Relaxed point defects in GaS (R-3m)

Each is one defect in a periodic cell, named by the atoms that it adds and removes. Nearby atoms may have rearranged, and its site needn't be the most stable one. Unless it was free, the lattice is the bulk crystal's, which may come from another functional.

One S vacancy (Ga24S23, charge +1, atomic moments summing to 0.6 μB), loosely relaxed in r2SCAN+rVV10:
47
Lattice="-5.3826 9.3229 0 -7.1768 2.0718 -7.7519 -8.971 1.0359 7.7519" pbc="T T T"
Ga -6.984 2.168 -6.58
Ga -8.973 5.173 -6.544
Ga -10.768 8.276 -6.548
S -8.867 3.097 -5.506
S -10.754 6.215 -5.455
S -12.516 9.396 -5.511
S -7.183 2.071 -2.263
S -3.61 2.07 -2.275
S -12.543 5.193 -2.327
S -8.962 5.18 -2.282
S -5.393 5.159 -2.283
S -10.762 8.297 -2.277
S -14.356 8.295 -2.246
S -7.18 8.286 -2.241
S -16.146 11.397 -2.239
Ga -12.595 3.123 -1.284
Ga -14.362 6.182 -1.295
Ga -8.962 3.121 -1.194
Ga -5.393 3.102 -1.181
Ga -10.752 6.223 -1.22
Ga -7.171 6.199 -1.198
Ga -16.172 9.312 -1.195
Ga -12.547 9.327 -1.194
Ga -8.982 9.333 -1.19
Ga -8.985 3.117 1.24
Ga -12.746 3.178 1.174
Ga -14.372 6.075 1.163
Ga -10.769 6.206 1.216
Ga -7.17 6.235 1.238
Ga -16.14 9.333 1.239
Ga -12.554 9.307 1.238
Ga -8.941 9.307 1.245
Ga -5.389 3.101 1.254
S -10.871 4.122 2.238
S -12.611 7.179 2.248
S -5.366 1.02 2.319
S -7.181 4.156 2.321
S -16.118 7.193 2.257
S -8.976 7.238 2.307
S -17.983 10.417 2.253
S -14.349 10.36 2.301
S -8.999 3.119 5.415
S -12.562 9.298 5.419
S -10.764 6.217 5.451
Ga -10.787 4.151 6.525
Ga -12.565 7.228 6.521
Ga -14.324 10.378 6.46

One S vacancy (Ga24S23, charge -1, atomic moments summing to 0.6 μB), relaxed in r2SCAN+rVV10:
47
Lattice="-5.3826 9.3229 0 -7.1768 2.0718 -7.7519 -8.971 1.0359 7.7519" pbc="T T T"
Ga -6.883 2.013 -6.53
Ga -8.885 5.124 -6.546
Ga -10.731 8.275 -6.535
S -8.82 3.045 -5.512
S -10.697 6.18 -5.493
S -12.555 9.239 -5.471
S -12.56 5.196 -2.358
S -7.19 2.097 -2.275
S -3.6 2.078 -2.29
S -8.99 5.175 -2.293
S -5.382 5.166 -2.307
S -14.375 8.321 -2.264
S -10.78 8.304 -2.277
S -7.201 8.273 -2.334
S -16.214 11.422 -2.191
Ga -9 3.12 -1.187
Ga -5.384 3.117 -1.2
Ga -12.673 3.16 -1.152
Ga -14.339 6.211 -1.219
Ga -10.801 6.21 -1.225
Ga -7.185 6.21 -1.247
Ga -16.175 9.326 -1.164
Ga -12.572 9.344 -1.207
Ga -8.963 9.32 -1.228
Ga -9.055 3.121 1.238
Ga -5.367 3.114 1.229
Ga -14.172 5.998 1.232
Ga -10.77 6.209 1.21
Ga -7.16 6.198 1.186
Ga -8.878 9.308 1.203
Ga -12.546 9.35 1.22
Ga -13.12 3.438 1.262
Ga -16.175 9.329 1.265
S -10.909 4.14 2.223
S -16.043 7.157 2.247
S -5.319 1.036 2.263
S -7.2 4.129 2.273
S -8.946 7.233 2.26
S -12.515 7.298 2.281
S -14.358 10.368 2.296
S -17.998 10.459 2.252
S -8.969 3.101 5.445
S -12.572 9.295 5.393
S -10.759 6.21 5.469
Ga -10.752 4.131 6.529
Ga -12.561 7.26 6.527
Ga -14.352 10.325 6.517
